Relaxed crystal structures

CaYCo4B4 (P4/mmm), relaxed in r2SCAN:
{"group": "P4/mmm", "cell": {"a": 3.545, "c": 9.599}, "sites": [["Ca", "1a", 0, 0, 0], ["Y", "1d", 0.5, 0.5, 0.5], ["Co", "4i", 0, 0.5, 0.2576], ["B", "2h", 0.5, 0.5, 0.173], ["B", "2g", 0, 0, 0.3491]]}

ThCoB (P4/nmm), relaxed in r2SCAN:
{"group": "P4/nmm", "origin": 2, "cell": {"a": 3.59, "c": 7.597}, "sites": [["Th", "2c", 0.25, 0.25, 0.6982], ["Co", "2a", 0.75, 0.25, 0], ["B", "2c", 0.25, 0.25, 0.1304]]}

Ca2Co3NiB4 (C222), relaxed in r2SCAN:
{"group": "C222", "cell": {"a": 4.995, "b": 9.892, "c": 4.995}, "sites": [["Ni", "2a", 0, 0, 0], ["Co", "2b", 0, 0.5, 0], ["Co", "2c", 0.5, 0, 0.5], ["Co", "2d", 0, 0, 0.5], ["Ca", "4k", 0.25, 0.25, 0.7497], ["B", "8l", 0.2556, 0.0857, 0.2556]]}
